Relaxed structures from a DFT study of one added water molecule (whole or as two hydroxyls) in amorphous In-Ga-Zn oxide (In:Ga:Zn = 1:3:2)

They can include metastable forms and reference structures, such as a clean host or a free molecule. Learned potentials proposed many of the starting structures, and made any amorphous part.

A periodic cell (Ga36H2In12O97Zn24), relaxed in r2SCAN:
171
Lattice="12.777 0 0 0 12.777 0 0 0 12.777" pbc="T T T"
O 7.528 0.819 0.037
O 10.498 1.156 0.224
O 10.224 9.048 0.158
O 2.809 7.224 0.306
O 0.566 9.484 0.28
O 0.653 12.678 0.26
Ga 6.86 2.543 0.372
O 8.74 11.276 0.393
Ga 2.353 5.118 0.756
O 5.16 8.436 0.781
O 3.577 0.942 0.962
O 1.395 3.227 0.995
Zn 1.395 11.059 1.033
O 3.166 10.196 1.125
In 11.713 5.739 1.313
O 9.743 6.308 1.26
O 5.77 11.479 1.299
Ga 7.411 12.256 1.304
Zn 1.656 1.142 1.388
Zn 8.214 5.097 1.357
Ga 6.78 7.88 1.637
Ga 3.485 8.465 1.623
O 6.582 6.028 1.677
Zn 4.282 2.75 1.789
O 0.968 5.892 1.795
Zn 11.352 0.633 1.92
O 3.738 4.687 1.88
In 9.754 9.992 1.99
O 6.243 2.476 2.113
O 11.221 11.526 2.337
In 4.044 12.015 2.343
Ga 0.403 3.36 2.572
O 8.052 8.935 2.606
O 0.235 1.519 2.726
O 11.483 4.074 2.653
O 8.561 3.886 2.801
O 1.95 12.139 2.854
O 8.077 11.961 2.987
In 5.018 5.879 3.142
O 3.255 7.524 3.16
O 10.14 1.346 3.271
O 11.25 9.118 3.318
Ga 10.077 3.123 3.443
O 3.414 2.307 3.606
Ga 7.066 3.181 3.623
O 6.012 7.806 3.563
O 3.854 10.368 3.734
In 1.544 6.35 3.818
O 5.278 0.072 3.86
Ga 11.814 10.809 3.907
O 1.197 4.146 4.009
O 12.229 6.572 4.189
Ga 6.693 11.796 4.196
Zn 1.155 0.779 4.271
O 5.854 4.376 4.322
Zn 9.273 0.169 4.429
Zn 4.551 8.771 4.394
Ga 7.555 8.708 4.454
Ga 2.385 11.083 4.516
Ga 2.923 3.745 4.593
Ga 10.862 7.994 4.737
O 0.634 10.471 4.691
O 3.392 5.514 4.886
Zn 4.249 1.229 5.016
O 9.281 9.193 5.037
O 7.842 2.34 5.08
O 6.522 10.198 5.131
O 10.415 3.618 5.194
Ga 11.466 5.169 5.201
O 10.044 6.41 5.331
O 10.812 11.761 5.315
O 2.625 0.023 5.436
O 7.715 12.503 5.623
O 12.707 1.331 5.729
O 1.492 7.332 5.907
O 7.368 7.538 6.006
Zn 6.097 4.363 6.236
H 0.751 6.756 6.163
O 4.482 8.1 6.199
Zn 0.762 9.256 6.246
O 2.512 3.1 6.289
O 2.639 10.36 6.312
O 5.331 2.276 6.381
Ga 0.652 2.895 6.432
O 0.015 4.687 6.412
O 11.466 8.862 6.365
Ga 10.071 10.29 6.363
Ga 6.936 1.243 6.527
Ga 9.071 3.286 6.512
Ga 8.729 6.432 6.607
O 7.965 4.767 6.656
Ga 11.799 0.12 6.94
In 3.303 6.394 6.894
Ga 6.897 10.995 6.897
Ga 6.042 7.794 7.223
Ga 2.361 12.115 7.223
O 5.278 5.712 7.482
Ga 3.825 9.521 7.482
O 8.563 10.492 7.482
O 8.239 1.994 7.582
O 6.118 12.549 7.611
Zn 3.833 2.591 7.662
O 0.578 12.089 7.678
O 5.751 9.714 7.81
O 10.414 3.858 7.886
O 10.993 11.252 7.876
O 9.562 7.009 8.117
O 3.038 0.838 8.199
O 10.878 1.158 8.169
O 0.501 2.642 8.241
Zn 11.225 7.988 8.215
O 0.759 9.211 8.188
Zn 0.35 4.935 8.329
H 10.02 4.605 8.359
O 3.177 8.061 8.395
O 2.136 5.722 8.581
O 3.407 11.053 8.625
Ga 12.564 10.659 8.775
Zn 4.657 12.601 8.873
O 6.522 7.496 9.001
Ga 1.45 7.61 9.029
Zn 9.088 1.271 9.108
Ga 11.499 2.645 9.141
O 12.492 6.761 9.063
O 4.324 3.546 9.303
Ga 5.853 5.743 9.323
Zn 1.592 1.51 9.356
In 9.484 10.738 9.38
Zn 8.442 7.243 9.679
O 11.217 9.438 9.707
O 7.515 5.132 9.799
Zn 6.202 9.423 9.807
O 12.369 4.155 9.979
Zn 3.104 4.933 10.168
O 8.258 9.254 10.161
O 7.052 2.21 10.297
O 9.813 2.797 10.352
In 2.57 10.21 10.374
O 0.632 11.229 10.368
O 8.793 12.556 10.362
O 4.904 0.738 10.6
O 12.505 1.528 10.607
Ga 5.254 2.615 10.566
Ga 8.153 3.661 10.603
O 4.678 5.931 10.697
O 1.567 8.378 10.723
In 11.578 5.838 10.834
O 4.445 9.152 10.858
Zn 6.847 0.16 10.979
O 2.328 1.907 11.113
O 9.694 6.608 11.058
O 6.462 11.003 11.2
Ga 12.631 12.647 11.402
O 11.063 11.629 11.488
In 0.649 3.214 11.725
O 1.942 4.92 11.726
In 11.779 9.622 11.716
O 3.256 11.653 11.713
Zn 4.458 7.431 11.796
Ga 3.466 0.685 11.87
Zn 7.944 9.864 11.987
Ga 9.601 12.615 12.115
O 5.231 2.919 12.375
Zn 10.218 2.93 12.361
O 12.313 7.042 12.368
O 11.614 4.262 12.511
Ga 1.19 7.832 12.456
In 4.874 10.445 12.486
O 8.256 3.689 12.56
Ga 9.365 7.442 12.65
O 7.646 8.089 12.73

A periodic cell (Ga36H2In12O97Zn24), relaxed in HSE06:
171
Lattice="12.777 0 0 0 12.777 0 0 0 12.777" pbc="T T T"
O 7.473 0.807 0.04
O 10.245 9.05 0.07
O 10.414 1.149 0.276
O 2.779 7.221 0.29
O 0.524 9.478 0.271
O 0.639 12.671 0.299
Ga 6.844 2.54 0.388
O 8.729 11.263 0.371
Ga 2.353 5.113 0.767
O 5.158 8.412 0.758
O 3.583 0.929 0.977
O 1.395 3.193 1.026
O 3.147 10.156 1.108
Zn 1.354 11.03 1.069
O 9.781 6.312 1.227
In 11.733 5.696 1.291
O 5.745 11.446 1.281
Ga 7.385 12.219 1.275
Zn 1.66 1.101 1.445
Zn 8.247 5.109 1.378
Ga 6.796 7.886 1.596
Ga 3.485 8.433 1.604
O 6.608 6.043 1.666
Zn 4.278 2.751 1.821
O 0.972 5.86 1.819
Zn 11.336 0.577 1.927
O 3.758 4.701 1.86
In 9.778 9.928 1.917
O 6.243 2.514 2.128
O 11.267 11.433 2.225
In 4.019 11.96 2.319
Ga 0.404 3.334 2.594
O 11.485 4.042 2.633
O 8.059 8.944 2.566
O 0.228 1.494 2.787
O 8.585 3.892 2.815
O 1.942 12.106 2.829
O 8.023 11.973 2.957
In 5.036 5.886 3.097
O 3.276 7.477 3.135
O 10.147 1.322 3.274
O 11.23 9.016 3.262
Ga 10.084 3.094 3.447
O 6.014 7.82 3.529
O 3.441 2.361 3.629
Ga 7.075 3.223 3.627
O 3.808 10.333 3.73
O 5.211 0.017 3.848
In 1.559 6.325 3.823
Ga 11.794 10.708 3.824
O 1.175 4.134 4.031
Ga 6.663 11.796 4.171
O 5.888 4.45 4.314
O 12.269 6.537 4.258
Zn 9.289 0.062 4.362
Zn 1.027 0.738 4.354
Zn 4.544 8.748 4.379
Ga 7.552 8.685 4.418
Ga 2.36 11.085 4.503
Ga 2.884 3.744 4.642
Ga 10.86 7.934 4.723
O 0.612 10.471 4.669
O 3.354 5.506 4.93
Zn 4.227 1.218 4.987
O 7.832 2.398 5.086
O 9.268 9.04 5.052
O 6.56 10.195 5.109
O 10.663 11.565 5.065
O 10.439 3.586 5.195
Ga 11.487 5.128 5.229
O 10.066 6.353 5.34
O 2.549 0.029 5.421
O 7.673 12.525 5.58
O 12.632 1.31 5.854
O 1.508 7.367 5.899
O 7.328 7.492 5.972
H 0.744 6.815 6.113
Zn 6.135 4.441 6.217
O 4.477 8.12 6.202
Zn 0.742 9.262 6.227
O 5.334 2.255 6.338
O 2.484 3.064 6.321
O 11.472 8.85 6.334
Ga 10.085 10.262 6.269
O 2.639 10.405 6.322
Ga 6.95 1.262 6.501
Ga 0.644 2.873 6.528
Ga 9.078 3.292 6.503
O 0.01 4.639 6.462
Ga 8.733 6.453 6.588
O 7.992 4.78 6.696
In 3.303 6.419 6.906
Ga 6.939 11.027 6.859
Ga 6.052 7.849 7.201
Ga 2.4 12.123 7.228
Ga 11.905 0.269 7.254
O 8.624 10.537 7.422
O 8.275 1.972 7.544
O 5.258 5.709 7.496
Ga 3.826 9.539 7.477
Zn 3.892 2.596 7.636
O 6.182 12.555 7.632
O 5.768 9.75 7.773
O 11.093 11.325 7.759
O 10.421 3.835 7.902
O 0.688 12.216 7.906
O 9.545 7.08 8.081
O 3.144 0.826 8.154
Zn 11.215 8.026 8.201
O 0.764 9.255 8.174
O 0.467 2.502 8.307
Zn 0.317 5.024 8.33
O 10.846 1.144 8.433
H 9.984 4.548 8.378
O 3.168 8.082 8.376
O 2.125 5.758 8.582
O 3.429 11.047 8.643
Ga 12.589 10.69 8.792
Zn 4.712 12.58 8.87
O 6.514 7.544 8.974
Ga 1.449 7.651 9.022
O 12.483 6.82 9.075
Zn 8.977 1.397 9.201
Zn 1.701 1.47 9.321
Ga 11.491 2.673 9.268
O 4.284 3.497 9.32
Ga 5.857 5.805 9.312
In 9.499 10.823 9.308
Zn 8.457 7.296 9.657
O 11.209 9.536 9.66
O 7.501 5.208 9.836
Zn 6.201 9.453 9.782
O 12.417 4.193 9.964
Zn 3.104 4.925 10.15
O 8.29 9.319 10.095
O 7.087 2.279 10.276
O 9.788 2.915 10.398
In 2.575 10.236 10.388
O 0.607 11.215 10.442
O 8.765 12.568 10.371
O 4.939 0.734 10.605
Ga 5.282 2.61 10.554
Ga 8.131 3.759 10.672
O 4.665 5.942 10.665
O 1.565 8.412 10.714
O 12.402 1.615 10.783
In 11.59 5.833 10.838
O 4.429 9.151 10.844
Zn 6.833 0.121 11.009
O 9.718 6.611 11.022
O 2.282 1.796 11.114
O 6.447 10.965 11.202
Ga 12.634 12.7 11.443
O 11.059 11.688 11.475
O 1.983 4.857 11.744
In 11.792 9.723 11.675
O 3.292 11.649 11.719
In 0.676 3.2 11.757
Zn 4.423 7.43 11.771
Ga 3.502 0.678 11.891
Zn 7.976 9.855 11.935
Ga 9.583 12.616 12.116
O 5.232 2.899 12.357
Zn 10.232 2.914 12.373
O 12.349 6.981 12.376
Ga 1.169 7.852 12.439
O 11.629 4.251 12.496
In 4.868 10.408 12.479
O 8.229 3.701 12.599
Ga 9.397 7.432 12.614
O 7.68 8.087 12.7

A periodic cell (Ga36H2In12O97Zn24), relaxed in r2SCAN:
171
Lattice="12.777 0 0 0 12.777 0 0 0 12.777" pbc="T T T"
O 7.48 0.795 0.037
O 10.27 9.028 0.09
O 10.398 1.172 0.31
O 2.844 7.167 0.29
O 0.58 9.417 0.322
Ga 6.847 2.513 0.42
O 8.786 11.262 0.396
O 0.684 12.591 0.358
Ga 2.38 5.102 0.829
O 5.208 8.363 0.75
O 3.616 0.842 1.055
O 1.445 3.196 1.101
Zn 1.417 10.959 1.135
O 3.216 10.122 1.189
O 9.8 6.288 1.277
O 5.821 11.399 1.346
Ga 7.441 12.226 1.304
Zn 8.263 5.085 1.387
In 11.773 5.71 1.378
Zn 1.699 1.052 1.493
Ga 6.836 7.859 1.626
Ga 3.538 8.382 1.607
O 6.632 6.015 1.697
Zn 4.3 2.712 1.818
Zn 11.363 0.619 1.942
O 3.795 4.655 1.889
O 1.025 5.908 1.878
In 9.856 9.942 1.954
O 6.266 2.411 2.16
O 11.259 11.502 2.362
In 4.077 11.912 2.399
O 8.107 8.962 2.548
Ga 0.445 3.324 2.667
O 11.52 4.024 2.675
O 0.26 1.48 2.784
O 8.604 3.852 2.813
O 1.957 12.054 2.889
O 8.1 12.01 3.002
In 5.044 5.874 3.139
O 3.353 7.466 3.151
O 10.223 1.336 3.347
O 11.329 9.067 3.307
Ga 10.113 3.109 3.489
O 3.41 2.295 3.614
Ga 7.099 3.164 3.626
O 6.073 7.846 3.55
O 3.884 10.341 3.833
O 5.283 0.054 3.891
Ga 11.871 10.759 3.92
In 1.564 6.397 3.964
O 1.195 4.154 4.1
O 12.204 6.518 4.181
Ga 6.728 11.83 4.21
Zn 1.147 0.737 4.321
O 5.901 4.372 4.287
Zn 9.354 0.102 4.43
Zn 4.537 8.691 4.406
Ga 7.604 8.77 4.389
Ga 2.949 3.754 4.584
Ga 2.396 11.048 4.583
Ga 10.902 7.956 4.74
O 0.659 10.411 4.76
O 3.499 5.482 4.879
Zn 4.238 1.211 5.025
O 9.338 9.204 4.979
O 7.882 2.357 5.097
O 10.402 3.647 5.25
O 6.608 10.236 5.159
Ga 11.531 5.15 5.262
O 10.855 11.725 5.31
O 2.61 0.027 5.442
O 10.085 6.392 5.397
O 7.766 12.53 5.651
O 12.725 1.315 5.796
O 1.672 7.361 5.834
O 7.416 7.619 5.964
Zn 6.002 4.405 6.187
Zn 0.828 9.05 6.221
O 5.41 2.252 6.338
O 2.586 3.096 6.291
O 4.574 8.131 6.267
Ga 10.128 10.267 6.348
Ga 8.969 3.369 6.431
O 11.454 8.834 6.397
O 2.698 10.415 6.386
Ga 0.769 2.805 6.543
O 12.701 4.474 6.546
Ga 7.017 1.273 6.582
O 7.864 4.835 6.598
Ga 8.697 6.463 6.571
In 3.28 6.449 6.878
Ga 7.017 11.089 6.901
Ga 11.867 0.11 6.992
Ga 6.187 8.115 7.173
Ga 2.417 12.136 7.265
Ga 3.836 9.539 7.533
O 8.631 10.426 7.48
O 8.348 2.058 7.599
Zn 3.997 2.696 7.585
O 5.013 5.323 7.591
O 0.637 12.072 7.722
O 5.809 9.862 7.842
O 6.325 12.608 7.752
O 11.026 11.326 7.895
O 10.155 4.262 8.041
O 3.32 0.804 8.08
O 9.559 6.907 8.13
O 11.007 1.29 8.216
H 9.959 5.233 8.178
Zn 11.215 7.966 8.231
O 0.747 9.162 8.179
O 0.861 2.382 8.347
Zn 0.307 5.039 8.316
O 3.2 8.095 8.462
O 2.095 5.775 8.618
O 3.463 11.047 8.715
Ga 12.609 10.645 8.76
H 9.927 3.834 8.913
O 6.5 7.501 8.869
Zn 4.786 12.537 8.908
Ga 1.441 7.603 9.04
O 12.44 6.746 9.145
Zn 9.208 1.388 9.163
Ga 5.808 5.795 9.225
Ga 12.04 2.329 9.296
Zn 2.324 1.777 9.426
In 9.503 10.747 9.389
O 3.91 3.242 9.483
Zn 8.432 7.177 9.708
O 11.22 9.452 9.679
O 7.456 5.236 9.834
Zn 6.24 9.445 9.836
O 12.464 4.046 9.928
O 8.274 9.216 10.137
Zn 3.029 4.967 10.173
O 6.932 2.305 10.293
O 9.694 2.992 10.318
In 2.627 10.125 10.401
O 0.664 11.151 10.405
O 8.856 12.609 10.363
O 4.67 5.863 10.649
O 4.899 0.673 10.689
Ga 5.149 2.571 10.678
Ga 8.019 3.75 10.675
O 1.543 8.348 10.753
O 12.351 1.517 10.934
In 11.601 5.707 10.872
O 4.521 9.089 10.876
Zn 6.881 0.158 10.986
O 9.726 6.53 11.059
O 6.522 10.985 11.225
O 2.231 1.666 11.306
O 11.131 11.618 11.522
Ga 12.758 12.578 11.467
In 11.861 9.608 11.676
O 1.956 4.846 11.796
Zn 4.508 7.353 11.787
O 3.291 11.524 11.785
In 0.689 3.149 11.872
Ga 3.502 0.537 11.992
Zn 8.022 9.824 11.992
Ga 9.67 12.59 12.129
Zn 10.205 2.904 12.301
O 12.343 6.945 12.395
O 5.181 2.886 12.476
O 11.636 4.213 12.526
Ga 1.198 7.766 12.492
In 4.944 10.371 12.523
O 8.203 3.691 12.6
Ga 9.435 7.394 12.641
O 7.71 8.043 12.714

A periodic cell (Ga36H2In12O97Zn24), relaxed in HSE06:
171
Lattice="12.777 0 0 0 12.777 0 0 0 12.777" pbc="T T T"
O 7.462 0.786 0.041
O 10.286 9.025 0.051
O 10.374 1.167 0.316
O 2.816 7.173 0.29
O 0.554 9.43 0.295
Ga 6.845 2.508 0.423
O 8.782 11.254 0.374
O 0.702 12.598 0.368
O 5.205 8.351 0.736
Ga 2.389 5.125 0.843
O 3.628 0.833 1.067
O 1.457 3.168 1.138
Zn 1.403 10.95 1.141
O 3.207 10.099 1.171
O 9.832 6.283 1.254
O 5.803 11.385 1.324
Ga 7.427 12.198 1.282
Zn 8.283 5.093 1.406
In 11.79 5.677 1.372
Zn 1.709 1.024 1.548
Ga 6.841 7.862 1.602
Ga 3.54 8.368 1.601
O 6.651 6.026 1.701
Zn 4.303 2.72 1.83
Zn 11.351 0.58 1.944
O 3.819 4.673 1.867
O 1.027 5.866 1.915
In 9.858 9.902 1.913
O 6.272 2.443 2.163
O 11.289 11.436 2.281
In 4.066 11.878 2.383
O 8.101 8.967 2.528
Ga 0.45 3.309 2.689
O 11.525 4.001 2.67
O 0.253 1.464 2.831
O 8.622 3.856 2.825
O 1.961 12.039 2.874
O 8.062 12.008 2.978
In 5.052 5.876 3.12
O 3.358 7.439 3.135
O 10.214 1.317 3.337
O 11.293 9.002 3.274
Ga 10.12 3.086 3.489
O 6.062 7.851 3.528
O 3.436 2.335 3.629
Ga 7.103 3.195 3.625
O 3.851 10.319 3.821
O 5.243 0.011 3.883
Ga 11.852 10.687 3.863
In 1.565 6.376 3.979
O 1.177 4.134 4.132
O 12.214 6.49 4.214
Ga 6.71 11.824 4.194
O 5.928 4.421 4.286
Zn 9.355 0.032 4.38
Zn 1.059 0.716 4.389
Zn 4.519 8.674 4.396
Ga 7.585 8.739 4.372
Ga 2.928 3.752 4.622
Ga 2.377 11.05 4.571
Ga 10.89 7.904 4.727
O 0.645 10.4 4.728
O 3.481 5.474 4.898
Zn 4.228 1.203 5.001
O 9.311 9.063 4.997
O 7.865 2.384 5.095
O 6.632 10.23 5.143
O 10.741 11.57 5.131
O 10.413 3.616 5.252
Ga 11.533 5.122 5.278
O 2.565 0.03 5.437
O 10.087 6.345 5.404
O 7.733 12.543 5.621
O 1.686 7.367 5.82
O 12.681 1.313 5.892
O 7.369 7.571 5.951
Zn 6.017 4.439 6.186
Zn 0.801 9.039 6.197
O 5.406 2.242 6.324
O 2.564 3.079 6.318
O 4.565 8.146 6.265
Ga 10.118 10.23 6.273
Ga 8.962 3.366 6.414
O 11.448 8.818 6.373
O 2.7 10.442 6.382
Ga 7.018 1.278 6.566
Ga 0.758 2.815 6.599
O 12.69 4.47 6.579
O 7.876 4.833 6.621
Ga 8.693 6.469 6.559
In 3.28 6.467 6.88
Ga 7.028 11.098 6.876
Ga 11.943 0.215 7.217
Ga 6.177 8.119 7.165
Ga 2.438 12.139 7.266
O 8.663 10.458 7.436
Ga 3.833 9.548 7.519
O 8.366 2.043 7.573
Zn 4.008 2.677 7.581
O 5.019 5.356 7.59
O 6.345 12.606 7.749
O 5.818 9.871 7.816
O 11.071 11.378 7.835
O 0.696 12.116 7.835
O 3.336 0.798 8.079
O 10.158 4.286 8.053
O 9.552 6.934 8.11
H 9.954 5.25 8.174
Zn 11.213 7.979 8.224
O 0.735 9.173 8.159
Zn 0.303 5.087 8.326
O 10.995 1.328 8.361
O 0.828 2.359 8.392
O 3.192 8.107 8.438
O 2.098 5.798 8.621
O 3.476 11.04 8.715
Ga 12.619 10.651 8.764
H 9.922 3.868 8.92
O 6.491 7.525 8.866
Zn 4.802 12.533 8.9
Ga 1.446 7.629 9.034
Zn 9.144 1.447 9.207
Ga 5.81 5.821 9.226
O 12.443 6.783 9.162
In 9.506 10.784 9.332
Zn 2.33 1.767 9.428
Ga 12.027 2.398 9.389
O 3.922 3.23 9.48
Zn 8.444 7.196 9.696
O 11.217 9.515 9.659
Zn 6.236 9.449 9.818
O 7.449 5.276 9.862
O 12.497 4.098 9.951
O 8.294 9.253 10.097
Zn 3.034 4.957 10.17
O 6.955 2.348 10.279
O 9.693 3.039 10.34
In 2.634 10.155 10.406
O 0.657 11.152 10.432
O 8.848 12.603 10.36
O 4.664 5.873 10.636
O 4.925 0.671 10.686
Ga 5.172 2.565 10.665
Ga 8.018 3.795 10.704
O 1.565 8.374 10.74
In 11.619 5.721 10.89
O 4.508 9.095 10.869
Zn 6.876 0.124 11.007
O 12.374 1.562 11.001
O 9.753 6.54 11.044
O 6.511 10.957 11.227
O 2.247 1.651 11.309
O 11.144 11.668 11.517
Ga 0.001 12.608 11.486
In 11.853 9.684 11.659
O 1.99 4.816 11.82
Zn 4.483 7.359 11.773
O 3.317 11.536 11.782
In 0.729 3.147 11.925
Ga 3.527 0.547 12.006
Zn 8.034 9.816 11.958
Ga 9.663 12.591 12.125
Zn 10.213 2.907 12.318
O 12.382 6.905 12.416
O 5.191 2.867 12.46
O 11.657 4.204 12.53
Ga 1.189 7.798 12.467
In 4.935 10.353 12.515
O 8.195 3.694 12.617
Ga 9.456 7.389 12.627
O 7.734 8.041 12.702
